Relaxed structures: Pm-3m TmAu(111) on P63/mmc BaAgSb(0001)

2 cells of TmAu(111) on 2 of BaAgSb(0001), with [10-1] along [2-1-10]; the film is strained by −2.4% and −2.4% in the plane and +2.7% along its normal. The learned potential PET-MAD placed the film on the substrate, for up to three pairs of terminations. DFT then relaxed up to 6 Å on each side of the interface, with the rest of the substrate held and the rest of the film rigid, and the same atoms of each slab alone.

The interface (10 Ag, 12 Au, 10 Ba, 10 Sb and 12 Tm atoms), relaxed in r2SCAN+rVV10:
54
Lattice="-2.422 4.1951 0 -7.2661 -4.1951 0 0 0 50.4" pbc="T T F"
Ba -0.118 -0.065 7.527
Sb -7.265 -1.396 9.314
Ag -4.78 -2.76 9.354
Sb -2.412 -1.391 9.553
Ag -2.467 1.372 9.594
Ba -4.873 -0.014 11.72
Ba -7.244 -4.181 11.774
Sb -4.844 -2.797 14.061
Ag -7.266 -1.398 14.061
Ag -2.422 -1.398 14.061
Sb -2.422 1.398 14.061
Ba -4.844 0 16.363
Ba 0 0 16.363
Ag -4.844 -2.797 18.665
Sb -7.266 -1.398 18.665
Sb -2.422 -1.398 18.665
Ag -2.422 1.398 18.665
Ba -4.844 0 20.967
Ba 0 0 20.967
Sb -4.844 -2.797 23.269
Ag -7.266 -1.398 23.269
Ag -2.422 -1.398 23.269
Sb -2.422 1.398 23.269
Ba -4.812 0.017 25.559
Ba -2.445 4.181 25.634
Sb -7.296 -1.418 27.791
Ag -7.304 1.374 27.894
Sb -4.759 2.843 27.902
Ag -2.28 1.476 28.792
Ba -4.918 -0.045 29.737
Tm -7.559 -1.579 30.931
Tm -4.053 3.246 30.936
Au -7.223 1.414 31.878
Au -2.387 1.41 32.355
Tm -4.881 -0.034 33.223
Tm -9.366 0.174 33.392
Au -4.722 2.855 33.844
Au -7.106 -1.318 34.545
Tm -2.409 1.394 35.295
Tm -6.992 1.543 35.424
Au -9.573 0.053 36.346
Au -4.695 0.073 36.608
Tm -7.125 -1.33 37.401
Tm -4.703 2.865 37.401
Au -7.124 1.467 38.761
Au -2.28 1.468 38.761
Tm -9.547 0.069 39.585
Tm -4.703 0.069 39.585
Au -7.127 -1.33 40.504
Au -4.705 2.865 40.504
Tm -7.123 1.469 41.847
Tm -2.279 1.469 41.847
Au -9.545 0.07 42.493
Au -4.701 0.07 42.493

The strained slab of Pm-3m TmAu(111) alone (12 Au and 12 Tm atoms), relaxed in r2SCAN+rVV10:
24
Lattice="-2.422 4.1951 0 -7.2661 -4.1951 0 0 0 25.6" pbc="T T F"
Tm -7.05 -1.293 7.448
Tm -4.583 2.928 7.465
Au -7.03 1.516 8.275
Au -2.185 1.516 8.454
Tm -9.401 0.146 9.476
Tm -4.665 0.083 9.459
Au -4.592 2.922 10.338
Au -7.047 -1.292 10.599
Tm -7.008 1.527 11.552
Tm -2.256 1.474 11.567
Au -9.49 0.094 12.451
Au -4.661 0.085 12.668
Tm -7.072 -1.307 13.565
Tm -4.65 2.888 13.565
Au -7.071 1.491 14.925
Au -2.227 1.491 14.925
Tm -9.494 0.092 15.748
Tm -4.65 0.092 15.748
Au -7.074 -1.307 16.667
Au -4.652 2.888 16.667
Tm -7.07 1.493 18.01
Tm -2.226 1.493 18.01
Au -9.492 0.093 18.656
Au -4.649 0.093 18.656

The interface (10 Ag, 12 Au, 10 Ba, 10 Sb and 12 Tm atoms), relaxed in r2SCAN+rVV10:
54
Lattice="-2.422 4.1951 0 -7.2661 -4.1951 0 0 0 50.4" pbc="T T F"
Ba -0.118 -0.065 7.467
Ag -4.78 -2.76 9.294
Sb -7.265 -1.396 9.254
Sb -2.412 -1.391 9.493
Ag -2.467 1.372 9.534
Ba -7.244 -4.181 11.714
Ba -4.873 -0.014 11.66
Sb -4.844 -2.797 14.001
Ag -7.266 -1.398 14.001
Ag -2.422 -1.398 14.001
Sb -2.422 1.398 14.001
Ba -4.844 0 16.303
Ba 0 0 16.303
Ag -4.844 -2.797 18.605
Sb -7.266 -1.398 18.605
Sb -2.422 -1.398 18.605
Ag -2.422 1.398 18.605
Ba -4.844 0 20.907
Ba 0 0 20.907
Sb -4.844 -2.797 23.209
Ag -7.266 -1.398 23.209
Ag -2.422 -1.398 23.209
Sb -2.422 1.398 23.209
Ba -4.837 0.004 25.491
Ba -7.184 -4.148 25.595
Sb -2.324 -1.342 27.649
Ag -2.283 1.478 27.909
Ag -7.296 1.38 27.958
Sb -7.244 -1.386 28.167
Ba -4.638 0.118 29.528
Au -2.08 1.595 30.896
Au -6.89 1.614 31.328
Tm -7.033 -1.265 31.703
Tm -4.36 3.075 31.848
Au -4.521 0.186 32.978
Au -9.247 0.254 33.142
Tm -2.091 1.589 33.918
Tm -6.804 1.664 34.042
Au -6.919 -1.199 34.756
Au -4.376 3.066 35.136
Tm -4.446 0.229 36.114
Tm -9.229 0.264 36.098
Au -6.83 1.649 36.967
Au -1.986 1.649 36.967
Tm -6.832 -1.148 38.125
Tm -4.41 3.047 38.125
Au -6.831 -3.944 39.398
Au -4.409 0.251 39.398
Tm -4.411 -2.546 40.277
Tm -1.989 1.649 40.277
Au -6.832 -1.143 41.32
Au -1.988 -1.143 41.32
Tm -6.834 -3.94 42.41
Tm -4.412 0.256 42.41

The strained slab of Pm-3m TmAu(111) alone (12 Au and 12 Tm atoms), relaxed in r2SCAN+rVV10:
24
Lattice="-2.422 4.1951 0 -7.2661 -4.1951 0 0 0 25.6" pbc="T T F"
Au -6.8 1.663 7.443
Au -1.962 1.659 7.406
Tm -6.826 -1.149 7.998
Tm -4.365 3.069 8.008
Au -4.39 0.258 9.134
Au -9.222 0.265 9.324
Tm -2.01 1.632 10.189
Tm -6.741 1.697 10.188
Au -6.811 -1.14 10.964
Au -4.344 3.082 11.361
Tm -9.17 0.295 12.315
Tm -4.403 0.251 12.321
Au -6.776 1.678 13.177
Au -1.932 1.678 13.177
Tm -6.777 -1.12 14.335
Tm -4.355 3.075 14.335
Au -9.199 0.28 15.608
Au -4.355 0.28 15.608
Tm -6.778 1.678 16.487
Tm -1.934 1.678 16.487
Au -6.778 -1.115 17.53
Au -1.934 -1.115 17.53
Tm -6.779 -3.911 18.62
Tm -4.357 0.284 18.62
